Relaxed structures from a DFT study of phenol adsorbed on α-cristobalite SiO2(101) with 2.4 OSiMe3 and 2.4 OH per nm²

They can include metastable forms and reference structures, such as a clean host or a free molecule. Learned potentials proposed many of the starting structures, and made any amorphous part.

A slab (C18H54O65Si36), relaxed in r2SCAN+rVV10 with the first 40 atoms held:
173
Lattice="12.8567 0 0 -2.0524 12.6918 0 0 0 33" pbc="T T F"
H 7.08 2.814 5
H 3.353 5.987 5
H -0.375 9.16 5
H 8.755 12.333 5
H 1.73 0.184 5.474
H 10.859 3.357 5.474
H 7.132 6.53 5.474
H 3.405 9.703 5.474
O 5.86 1.102 6.332
O 2.133 4.275 6.332
O 11.262 7.448 6.332
O 7.535 10.621 6.332
Si 6.589 2.542 6.355
Si 2.862 5.715 6.355
Si -0.866 8.888 6.355
Si 8.264 12.061 6.355
Si 2.254 0.294 6.843
O 9.267 0.518 6.773
Si 11.383 3.467 6.843
O 5.539 3.691 6.773
Si 7.656 6.64 6.843
O 1.812 6.864 6.773
Si 3.929 9.813 6.843
O 10.941 10.037 6.773
O 0 2.816 6.898
O 9.129 5.989 6.898
O 5.402 9.162 6.898
O 1.675 12.335 6.898
Si 5.232 0.017 7.345
O 2.383 1.84 7.29
Si 1.505 3.19 7.345
O 11.512 5.013 7.29
Si 10.634 6.363 7.345
O 7.785 8.186 7.29
Si 6.907 9.536 7.345
O 4.058 11.358 7.29
O 7.806 2.577 7.414
O 4.078 5.75 7.414
O 0.351 8.923 7.414
O 9.48 12.096 7.414
Si 9.103 1.725 7.833
Si 5.376 4.89 7.848
Si 1.648 8.066 7.838
O 10.412 2.67 7.866
O 6.68 5.845 7.865
O 2.953 9.018 7.867
Si 10.778 11.236 7.851
O -0.773 12.188 7.866
O 5.286 0.646 8.831
O 1.541 3.806 8.845
O 10.716 6.994 8.825
O 6.901 10.128 8.865
O 8.869 1.145 9.313
O 5.18 4.282 9.329
O 1.423 7.462 9.315
O 10.579 10.645 9.342
O 9.542 5.104 10.193
O 2.088 11.459 10.241
Si 4.827 0.233 10.318
O 0.461 1.912 10.282
Si 1.101 3.394 10.344
Si 10.224 6.567 10.298
O 5.788 8.278 10.341
Si 6.469 9.741 10.383
O 11.072 0.599 10.646
O 3.592 6.898 10.721
Si 9.586 1.212 10.752
O 7.349 3.746 10.766
Si 5.848 4.34 10.801
Si 2.106 7.513 10.773
O 9.121 7.63 10.792
O -0.13 10.122 10.803
Si -1.643 10.694 10.829
O 3.716 1.272 10.855
O -0.005 4.427 10.911
O 5.407 10.799 10.997
O 6.075 0.274 11.331
Si 12.527 0.909 11.279
O 9.696 2.726 11.322
Si 8.847 4.101 11.261
O 5.934 5.861 11.341
O 11.46 6.593 11.333
Si 5.058 7.223 11.331
O 2.2 9.042 11.311
Si 1.382 10.428 11.261
O 2.362 3.453 11.351
O 7.746 9.767 11.373
O -1.572 12.209 11.393
O 8.703 0.329 11.755
Si 3.606 2.546 11.848
O 4.951 3.44 11.794
O 1.206 6.642 11.779
Si 8.994 8.854 11.841
O 10.327 9.774 11.812
Si -0.129 5.735 11.859
Si 5.301 12.143 11.895
O 12.423 1.513 12.778
O 8.89 4.742 12.753
O 1.469 11.01 12.795
H 12.019 2.378 12.9
H 8.482 5.604 12.887
O 4.999 7.738 12.853
H 1.255 11.936 12.958
H 4.299 8.329 13.192
O 3.369 1.987 13.339
O 8.794 8.215 13.299
O -0.325 5.295 13.39
H 7.52 2.347 13.475
O 5.124 11.888 13.472
H 0.12 8.3 13.691
H 11.217 8.156 13.795
H 2.553 9.928 13.756
H 5.883 1.887 13.932
H 9.971 0.321 14.085
H 3.523 4.987 14.104
O 3.138 9.245 14.135
H 6.015 9.489 14.139
C 6.916 1.916 14.278
H 6.505 6.401 14.338
C -0.709 7.974 14.328
H 0.755 3.404 14.469
H 7.365 10.56 14.481
Si 7.559 0.227 14.736
H 4.999 4.194 14.651
Si 3.094 2.654 14.848
Si -0.434 6.192 14.799
Si 8.072 8.26 14.796
C 6.86 9.649 14.803
C 3.934 4.317 14.864
C 9.403 0.399 15.014
H 0.836 1.713 14.957
H 6.978 2.605 15.125
C 1.261 2.703 15.134
H 7.978 5.777 15.114
H 1.99 6.462 15.127
C 7.267 6.606 15.095
H 10.118 5.391 15.203
H -0.694 8.606 15.219
H 9.597 1.395 15.425
C 2.982 9.165 15.485
H 1.269 10.453 15.569
H 4.638 7.821 15.658
H 7.747 12.361 15.72
H 3.835 4.818 15.829
C 11.059 5.365 15.755
C 1.155 6.149 15.754
H 6.476 9.818 15.811
H 11.326 4.313 15.891
H 9.855 9.567 15.899
H 3.5 0.492 15.987
C 3.827 1.526 16.13
H 4.915 1.539 16.131
H 6.766 6.614 16.068
C 9.346 8.623 16.104
C 1.962 9.846 16.141
H 3.633 12.059 16.127
H 1.039 2.986 16.166
H 1.39 5.174 16.175
H 10.1 7.845 16.203
C 3.866 8.359 16.196
C 4.699 12.238 16.265
H 1.092 6.867 16.577
H 5.148 11.29 16.564
H 10.902 5.798 16.744
H 6.867 0.246 17.097
H 3.489 1.836 17.123
H 8.838 8.723 17.068
C 1.841 9.731 17.52
C 3.732 8.252 17.572
H 1.048 10.267 18.03
H 4.42 7.624 18.126
C 2.724 8.939 18.244
H 2.625 8.855 19.318

A slab (C18H54O65Si36), relaxed in r2SCAN+rVV10 with the first 40 atoms held:
173
Lattice="12.8567 0 0 -2.0524 12.6918 0 0 0 33" pbc="T T F"
H 7.08 2.814 5
H 3.353 5.987 5
H -0.375 9.16 5
H 8.755 12.333 5
H 1.73 0.184 5.474
H 10.859 3.357 5.474
H 7.132 6.53 5.474
H 3.405 9.703 5.474
O 5.86 1.102 6.332
O 2.133 4.275 6.332
O 11.262 7.448 6.332
O 7.535 10.621 6.332
Si 6.589 2.542 6.355
Si 2.862 5.715 6.355
Si -0.866 8.888 6.355
Si 8.264 12.061 6.355
Si 2.254 0.294 6.843
O 9.267 0.518 6.773
Si 11.383 3.467 6.843
O 5.539 3.691 6.773
Si 7.656 6.64 6.843
O 1.812 6.864 6.773
Si 3.929 9.813 6.843
O 10.941 10.037 6.773
O 0 2.816 6.898
O 9.129 5.989 6.898
O 5.402 9.162 6.898
O 1.675 12.335 6.898
Si 5.232 0.017 7.345
O 2.383 1.84 7.29
Si 1.505 3.19 7.345
O 11.512 5.013 7.29
Si 10.634 6.363 7.345
O 7.785 8.186 7.29
Si 6.907 9.536 7.345
O 4.058 11.358 7.29
O 7.806 2.577 7.414
O 4.078 5.75 7.414
O 0.351 8.923 7.414
O 9.48 12.096 7.414
Si 9.103 1.725 7.832
Si 5.376 4.89 7.848
Si 1.648 8.066 7.839
O 10.412 2.67 7.866
O 6.681 5.844 7.865
O 2.953 9.018 7.867
Si 10.777 11.236 7.852
O -0.772 12.188 7.866
O 5.289 0.642 8.833
O 1.546 3.805 8.844
O 10.705 6.993 8.828
O 6.902 10.128 8.864
O 8.867 1.142 9.31
O 5.177 4.284 9.33
O 1.423 7.463 9.315
O 10.578 10.646 9.343
O 9.525 5.109 10.196
O 2.079 11.456 10.237
Si 4.82 0.23 10.316
O 0.448 1.911 10.268
Si 1.094 3.39 10.339
Si 10.213 6.57 10.303
O 5.79 8.276 10.341
Si 6.465 9.742 10.38
O 11.063 0.592 10.654
O 3.589 6.902 10.73
Si 9.579 1.21 10.751
O 3.709 1.274 10.843
O 7.338 3.741 10.774
Si 5.839 4.339 10.805
Si 2.101 7.513 10.777
O 9.116 7.635 10.808
O -0.137 10.122 10.809
Si -1.648 10.697 10.832
O -0.013 4.428 10.893
O 5.398 10.801 10.982
O 6.059 0.267 11.341
Si 12.522 0.911 11.275
O 9.694 2.727 11.314
Si 8.839 4.099 11.262
O 5.927 5.859 11.347
O 11.453 6.588 11.334
Si 5.057 7.226 11.335
O 2.192 9.041 11.316
Si 1.376 10.429 11.263
O 2.346 3.443 11.357
O 7.74 9.776 11.373
O -1.573 12.213 11.392
O 8.687 0.335 11.751
Si 3.596 2.539 11.846
O 4.936 3.441 11.795
O 1.199 6.639 11.778
O 10.32 9.782 11.817
Si -0.135 5.727 11.852
Si 8.985 8.865 11.851
Si 5.293 12.137 11.89
O 12.427 1.526 12.77
O 8.887 4.731 12.756
O 1.469 11.015 12.795
H 12.018 2.388 12.89
H 8.442 5.572 12.903
O 5.005 7.749 12.854
H 1.261 11.943 12.957
H 4.304 8.336 13.198
O 3.363 1.966 13.332
O 8.777 8.247 13.315
O -0.329 5.267 13.378
H 7.507 2.334 13.477
O 5.131 11.864 13.466
H 0.092 8.269 13.707
H 11.19 8.111 13.814
H 2.554 9.931 13.758
H 5.88 1.852 13.946
H 9.989 0.146 14.045
O 3.136 9.245 14.14
H 3.536 4.94 14.162
H 6.011 9.501 14.205
C 6.916 1.89 14.282
H 6.519 6.35 14.27
C -0.733 7.931 14.344
H 0.759 3.362 14.491
Si 7.582 0.204 14.725
H 5.007 4.132 14.704
H 7.34 10.535 14.717
Si -0.443 6.147 14.796
Si 8.056 8.216 14.812
Si 3.094 2.597 14.857
C 3.941 4.255 14.912
C 6.832 9.59 14.912
C 9.434 0.381 14.956
H 0.829 1.667 14.967
C 7.26 6.547 15.048
H 6.979 2.572 15.135
C 1.262 2.653 15.149
H 7.977 5.724 15.075
H 1.982 6.424 15.12
H 9.662 1.422 15.207
H 10.118 5.316 15.199
H -0.721 8.556 15.239
C 2.954 9.147 15.485
H 1.25 10.449 15.558
C 11.061 5.294 15.747
C 1.148 6.105 15.747
H 4.591 7.782 15.668
H 7.769 12.447 15.762
H 3.504 0.398 15.92
H 11.342 4.244 15.869
H 3.837 4.738 15.886
H 6.412 9.639 15.919
H 6.732 6.534 16.007
H 9.837 9.478 15.973
C 3.824 1.427 16.104
H 4.911 1.445 16.113
C 9.331 8.523 16.135
C 1.928 9.829 16.134
H 3.694 11.991 16.141
H 1.046 2.93 16.184
H 1.388 5.128 16.161
H 10.087 7.744 16.199
C 3.817 8.322 16.2
C 4.754 12.21 16.268
H 1.086 6.818 16.575
H 5.241 11.285 16.575
H 10.903 5.712 16.742
H 6.903 0.234 17.09
H 3.478 1.697 17.106
H 8.822 8.577 17.102
C 1.781 9.694 17.509
C 3.657 8.196 17.572
H 0.983 10.229 18.012
H 4.327 7.55 18.128
C 2.644 8.882 18.236
H 2.525 8.78 19.307

A slab (C18H54O65Si36), relaxed in r2SCAN+rVV10 with the first 40 atoms held:
173
Lattice="12.8567 0 0 -2.0524 12.6918 0 0 0 33" pbc="T T F"
H 7.08 2.814 5
H 3.353 5.987 5
H -0.375 9.16 5
H 8.755 12.333 5
H 1.73 0.184 5.474
H 10.859 3.357 5.474
H 7.132 6.53 5.474
H 3.405 9.703 5.474
O 5.86 1.102 6.332
O 2.133 4.275 6.332
O 11.262 7.448 6.332
O 7.535 10.621 6.332
Si 6.589 2.542 6.355
Si 2.862 5.715 6.355
Si -0.866 8.888 6.355
Si 8.264 12.061 6.355
Si 2.254 0.294 6.843
O 9.267 0.518 6.773
Si 11.383 3.467 6.843
O 5.539 3.691 6.773
Si 7.656 6.64 6.843
O 1.812 6.864 6.773
Si 3.929 9.813 6.843
O 10.941 10.037 6.773
O 0 2.816 6.898
O 9.129 5.989 6.898
O 5.402 9.162 6.898
O 1.675 12.335 6.898
Si 5.232 0.017 7.345
O 2.383 1.84 7.29
Si 1.505 3.19 7.345
O 11.512 5.013 7.29
Si 10.634 6.363 7.345
O 7.785 8.186 7.29
Si 6.907 9.536 7.345
O 4.058 11.358 7.29
O 7.806 2.577 7.414
O 4.078 5.75 7.414
O 0.351 8.923 7.414
O 9.48 12.096 7.414
Si 9.103 1.722 7.835
Si 5.377 4.891 7.847
Si 1.649 8.068 7.842
O 10.411 2.67 7.866
O 6.681 5.845 7.865
O 2.957 9.016 7.865
Si 10.777 11.235 7.853
O -0.773 12.188 7.866
O 5.273 0.649 8.831
O 1.537 3.797 8.849
O 10.671 6.997 8.831
O 6.921 10.148 8.848
O 8.877 1.12 9.309
O 5.18 4.295 9.333
O 1.435 7.494 9.332
O 10.584 10.639 9.343
O 9.646 5.039 10.221
O 2.18 11.369 10.209
Si 4.872 0.164 10.313
O 0.53 1.852 10.286
Si 10.274 6.527 10.325
O 5.93 8.19 10.277
Si 6.538 9.687 10.349
Si 1.153 3.34 10.352
O 11.113 0.584 10.617
Si 9.609 1.146 10.744
O 7.388 3.776 10.712
O 3.652 6.963 10.664
Si 5.868 4.303 10.796
Si 2.143 7.511 10.782
O -0.093 10.118 10.757
Si -1.615 10.659 10.823
O 3.746 1.139 10.934
O 9.166 7.523 10.942
O 0.047 4.335 10.981
O 5.423 10.668 10.994
O 6.161 0.211 11.274
Si 12.559 0.875 11.28
O 9.678 2.648 11.343
O 2.452 3.39 11.31
Si 8.885 4.053 11.259
O 11.58 6.57 11.268
Si 5.121 7.216 11.287
O 7.83 9.75 11.307
Si 1.407 10.416 11.265
O 5.89 5.801 11.416
O 2.182 9.009 11.412
O -1.566 12.162 11.422
O 8.768 0.193 11.725
O 5.031 3.32 11.759
O 1.312 6.546 11.759
O 10.39 9.708 11.805
Si 3.661 2.468 11.861
Si -0.057 5.692 11.861
Si 9.029 8.835 11.888
Si 5.345 12.04 11.857
O 1.435 11.126 12.742
O 12.445 1.487 12.776
O 8.918 4.665 12.759
O 5.068 7.825 12.789
H 1.257 12.075 12.783
H 12.112 2.382 12.892
H 8.42 5.468 12.94
H 4.72 8.713 12.917
O 3.411 1.974 13.368
O -0.29 5.324 13.404
O 8.727 8.368 13.384
O 5.128 11.725 13.415
H 7.588 2.149 13.523
H -0.121 8.392 13.495
H 11.044 8.007 13.813
H 5.914 1.77 13.934
H 3.731 4.999 14.013
H -0.768 11.586 13.998
H 9.839 0.477 14.237
H 6.749 6.123 14.215
C -0.814 7.994 14.243
C 6.94 1.738 14.303
H 6.435 9.932 14.286
H 0.901 3.563 14.4
H 5.176 4.133 14.54
H 1.248 10.583 14.488
Si 7.476 0.009 14.748
H 2.15 6.794 14.679
C 4.128 4.327 14.78
Si -0.269 6.3 14.766
Si 3.191 2.716 14.857
Si 8.044 8.127 14.879
H 10.062 12.588 14.945
H 8.264 5.618 15.009
C 7.466 6.361 15.007
C 9.304 0.075 15.101
H 0.892 1.926 15.072
C 1.369 2.906 15.133
H -0.806 8.684 15.088
C 6.573 9.242 15.118
C -0.919 11.579 15.072
H 7.014 2.409 15.163
H 5.655 8.661 15.222
H 7.689 11.8 15.348
C 1.449 6.47 15.453
O 1.192 10.466 15.454
H 10.439 5.391 15.582
C 10.785 12.135 15.612
H 4.096 4.863 15.73
H 9.491 0.75 15.942
H 1.834 5.555 15.9
C 0.037 11.007 15.914
H 3.404 11.844 15.893
C 11.456 5.452 15.974
H 6.924 6.249 15.951
H 6.7 9.835 16.024
H 3.445 0.614 16.133
H 1.174 3.308 16.13
H 11.805 4.431 16.146
H 9.721 9.513 16.065
H 4.95 1.543 16.175
C 3.865 1.621 16.192
H 1.439 7.248 16.222
H 10.13 7.802 16.205
C 9.304 8.51 16.189
C 4.457 11.966 16.151
H 4.843 10.98 16.411
H 11.423 5.963 16.939
C 10.566 12.12 16.985
H 4.514 12.594 17.044
H 3.574 2.031 17.164
H 8.816 8.476 17.168
C -0.182 10.98 17.291
H 9.665 12.555 17.399
C -1.34 11.536 17.817
H 0.569 10.532 17.93
H -1.497 11.515 18.889

A slab (C18H54O65Si36), relaxed in r2SCAN+rVV10 with the first 40 atoms held:
173
Lattice="12.8567 0 0 -2.0524 12.6918 0 0 0 33" pbc="T T F"
H 7.08 2.814 5
H 3.353 5.987 5
H -0.375 9.16 5
H 8.755 12.333 5
H 1.73 0.184 5.474
H 10.859 3.357 5.474
H 7.132 6.53 5.474
H 3.405 9.703 5.474
O 5.86 1.102 6.332
O 2.133 4.275 6.332
O 11.262 7.448 6.332
O 7.535 10.621 6.332
Si 6.589 2.542 6.355
Si 2.862 5.715 6.355
Si -0.866 8.888 6.355
Si 8.264 12.061 6.355
Si 2.254 0.294 6.843
O 9.267 0.518 6.773
Si 11.383 3.467 6.843
O 5.539 3.691 6.773
Si 7.656 6.64 6.843
O 1.812 6.864 6.773
Si 3.929 9.813 6.843
O 10.941 10.037 6.773
O 0 2.816 6.898
O 9.129 5.989 6.898
O 5.402 9.162 6.898
O 1.675 12.335 6.898
Si 5.232 0.017 7.345
O 2.383 1.84 7.29
Si 1.505 3.19 7.345
O 11.512 5.013 7.29
Si 10.634 6.363 7.345
O 7.785 8.186 7.29
Si 6.907 9.536 7.345
O 4.058 11.358 7.29
O 7.806 2.577 7.414
O 4.078 5.75 7.414
O 0.351 8.923 7.414
O 9.48 12.096 7.414
Si 9.105 1.723 7.835
Si 5.377 4.893 7.846
Si 1.649 8.067 7.838
O 10.411 2.672 7.866
O 6.681 5.846 7.865
O 2.956 9.016 7.865
Si 10.779 11.232 7.852
O -0.778 12.194 7.867
O 5.253 0.626 8.842
O 1.528 3.807 8.846
O 10.679 7.006 8.826
O 6.932 10.163 8.841
O 8.905 1.123 9.314
O 5.185 4.299 9.333
O 1.432 7.464 9.314
O 10.598 10.61 9.332
O 9.59 5.103 10.227
Si 4.801 0.223 10.342
O 0.46 1.942 10.332
Si 10.236 6.583 10.318
O 5.827 8.27 10.252
Si 6.481 9.745 10.335
O 2.065 11.453 10.297
Si 1.119 3.42 10.36
O 11.093 0.59 10.722
O 7.374 3.773 10.741
O 3.628 6.898 10.677
Si 9.595 1.188 10.767
Si 5.87 4.353 10.796
Si 2.145 7.532 10.759
O -0.115 10.052 10.83
Si -1.613 10.649 10.817
O 3.725 1.294 10.886
O 9.128 7.615 10.876
O 5.383 10.778 10.92
O 0.017 4.442 10.953
O 6.089 0.28 11.314
Si 12.576 0.875 11.282
O 9.698 2.703 11.322
O 2.396 3.484 11.341
Si 8.871 4.09 11.266
O 11.509 6.636 11.304
Si 5.094 7.241 11.265
O 2.269 9.049 11.3
O 7.738 9.785 11.343
Si 1.386 10.41 11.342
O -1.515 12.184 11.328
O 5.949 5.873 11.358
O 8.703 0.288 11.75
O 4.99 3.452 11.796
O 1.259 6.656 11.774
O 10.311 9.794 11.818
Si 5.291 12.106 11.843
Si 3.632 2.575 11.866
Si -0.095 5.779 11.861
Si 8.972 8.886 11.871
O 12.573 1.365 12.848
O 8.909 4.689 12.771
O 5.034 7.838 12.773
H 4.619 8.697 12.903
O 1.444 10.962 12.851
H 8.409 5.489 12.957
H 12.333 2.272 13.066
H 0.731 11.506 13.232
O 3.39 2.105 13.38
O -0.302 5.404 13.411
O 8.692 8.358 13.355
O 5.115 11.726 13.395
H -0.128 8.506 13.45
H 7.638 2.162 13.579
H 0.841 0.214 13.804
H 11.046 8.107 13.802
H 5.949 1.792 13.935
H 3.834 5.106 14.086
C -0.804 8.105 14.212
O -0.565 12.282 14.185
H 9.839 0.39 14.262
C 6.965 1.737 14.329
H 6.787 6.085 14.281
H 6.372 9.911 14.298
H 0.931 3.68 14.439
H 5.244 4.18 14.599
H 2.168 6.959 14.556
Si -0.235 6.421 14.741
Si 5.407 12.679 14.737
C 4.202 4.404 14.839
Si 3.227 2.816 14.874
Si 8.034 8.14 14.862
H 8.341 5.64 15.032
C 7.521 6.359 15.046
C 9.286 0.007 15.124
H -0.785 8.802 15.053
C 6.521 9.196 15.107
H 0.909 2.097 15.247
H 7.026 2.381 15.211
C 1.413 3.065 15.201
H 5.625 8.576 15.168
C 1.51 6.617 15.358
H 7.645 11.722 15.381
C -0.917 11.911 15.447
H 12.12 0.275 15.474
H 10.514 5.526 15.673
H 0.87 10.752 15.662
H 4.184 4.917 15.804
H 1.935 5.71 15.783
H 3.342 11.904 15.816
H 9.476 0.683 15.964
C 11.545 5.608 16.023
H 7.012 6.246 16.008
H 9.696 9.61 15.958
H 6.608 9.758 16.039
C 10.755 12.345 16.037
H 3.439 0.693 16.125
H 1.517 7.387 16.137
C 9.301 8.607 16.138
C -0.04 11.087 16.147
C 4.393 11.939 16.107
H 4.963 1.589 16.168
C 3.88 1.689 16.196
H 1.262 3.547 16.17
H 11.906 4.596 16.224
H 10.145 7.92 16.17
H 4.715 10.918 16.316
H 11.543 6.158 16.966
H 4.467 12.516 17.031
H 8.835 8.61 17.127
H 3.607 2.095 17.174
C 10.462 11.963 17.341
C -0.35 10.71 17.446
H 9.538 12.302 17.795
H 0.335 10.07 17.99
C -1.523 11.148 18.053
H 11.098 10.851 19.067

A slab (C12H48O64Si36), relaxed in r2SCAN+rVV10 with the first 40 atoms held:
160
Lattice="12.8567 0 0 -2.0524 12.6918 0 0 0 29" pbc="T T F"
H 7.08 2.814 5
H 3.353 5.987 5
H -0.375 9.16 5
H 8.755 12.333 5
H 1.73 0.184 5.474
H 10.859 3.357 5.474
H 7.132 6.53 5.474
H 3.405 9.703 5.474
O 5.86 1.102 6.332
O 2.133 4.275 6.332
O 11.262 7.448 6.332
O 7.535 10.621 6.332
Si 6.589 2.542 6.355
Si 2.862 5.715 6.355
Si -0.866 8.888 6.355
Si 8.264 12.061 6.355
Si 2.254 0.294 6.843
O 9.267 0.518 6.773
Si 11.383 3.467 6.843
O 5.539 3.691 6.773
Si 7.656 6.64 6.843
O 1.812 6.864 6.773
Si 3.929 9.813 6.843
O 10.941 10.037 6.773
O 0 2.816 6.898
O 9.129 5.989 6.898
O 5.402 9.162 6.898
O 1.675 12.335 6.898
Si 5.232 0.017 7.345
O 2.383 1.84 7.29
Si 1.505 3.19 7.345
O 11.512 5.013 7.29
Si 10.634 6.363 7.345
O 7.785 8.186 7.29
Si 6.907 9.536 7.345
O 4.058 11.358 7.29
O 7.806 2.577 7.414
O 4.078 5.75 7.414
O 0.351 8.923 7.414
O 9.48 12.096 7.414
Si 9.104 1.722 7.834
Si 5.377 4.891 7.847
Si 1.649 8.069 7.839
O 10.411 2.671 7.866
O 6.681 5.845 7.866
O 2.957 9.016 7.865
Si 10.778 11.235 7.854
O -0.774 12.19 7.865
O 5.281 0.634 8.836
O 10.677 7.001 8.828
O 6.935 10.15 8.847
O 1.522 3.801 8.85
O 8.88 1.123 9.309
O 5.181 4.295 9.334
O 1.431 7.485 9.324
O 10.586 10.639 9.344
O 9.607 5.067 10.215
O 2.12 11.406 10.237
Si 4.839 0.185 10.321
O 0.488 1.886 10.299
Si 10.248 6.55 10.316
O 5.875 8.225 10.26
Si 6.508 9.71 10.342
Si 1.123 3.37 10.357
O 11.095 0.575 10.65
Si 9.598 1.162 10.75
O 7.374 3.766 10.734
O 3.632 6.935 10.674
Si 5.862 4.323 10.8
Si 2.136 7.525 10.773
O -0.111 10.097 10.788
Si -1.62 10.668 10.828
O 3.732 1.216 10.883
O 9.137 7.565 10.897
O 5.399 10.721 10.946
O 0.021 4.377 10.984
O 6.11 0.232 11.311
Si 12.549 0.881 11.291
O 9.686 2.672 11.33
O 2.414 3.429 11.325
Si 8.875 4.066 11.258
O 11.532 6.596 11.288
Si 5.103 7.226 11.275
O 7.772 9.756 11.341
Si 1.389 10.423 11.302
O 5.912 5.833 11.389
O 2.208 9.029 11.374
O -1.555 12.18 11.406
O 8.726 0.243 11.736
Si 3.639 2.51 11.847
O 4.999 3.382 11.781
O 1.278 6.594 11.761
O 10.346 9.746 11.808
Si 5.317 12.064 11.85
Si -0.086 5.734 11.864
Si 9 8.851 11.875
O 12.445 1.486 12.793
O 8.916 4.677 12.759
O 5.05 7.832 12.779
O 1.428 11.061 12.794
H 12.067 2.363 12.906
H 8.46 5.508 12.925
H 4.667 8.706 12.906
H 1.079 11.949 12.922
O 3.392 1.993 13.349
O -0.308 5.398 13.42
O 8.73 8.334 13.365
O 5.142 11.699 13.405
H 0.009 8.482 13.454
H 7.663 2.145 13.622
H 11.171 8.198 13.849
H 5.979 1.74 13.954
H 3.854 4.965 14.157
C -0.67 8.127 14.235
H 9.899 0.363 14.266
H 6.405 9.884 14.317
C 6.991 1.698 14.359
H 0.922 3.608 14.404
H 6.836 6.059 14.364
H 2.243 6.809 14.569
H 5.236 4.004 14.68
Si 5.46 12.643 14.75
Si -0.189 6.406 14.751
Si 3.181 2.671 14.858
C 4.191 4.237 14.899
Si 8.081 8.128 14.876
H 0.844 1.966 15.043
C 1.363 2.924 15.13
H 8.418 5.626 15.051
C 7.598 6.343 15.097
H -0.578 8.823 15.072
C 6.551 9.158 15.116
C 7.288 12.661 15.118
H 5.663 8.527 15.157
H 7.03 2.329 15.251
C 1.564 6.496 15.366
H 7.692 11.678 15.361
H 10.525 5.605 15.695
H 1.926 5.554 15.771
H 3.423 11.788 15.838
H 4.154 4.723 15.877
H 3.345 0.474 15.981
H 9.535 0.628 15.97
C 11.561 5.643 16.035
H 9.668 9.684 15.953
H 4.868 1.356 16.128
C 3.785 1.463 16.133
H 1.175 3.32 16.131
H 7.13 6.237 16.081
H 10.234 8.024 16.139
C 9.347 8.655 16.134
H 6.624 9.705 16.057
C 4.468 11.893 16.133
H 11.88 4.616 16.229
H 1.624 7.248 16.159
H 4.84 10.9 16.385
H 11.59 6.188 16.981
H 4.504 12.507 17.036
H 3.487 1.802 17.129
H 8.902 8.617 17.133
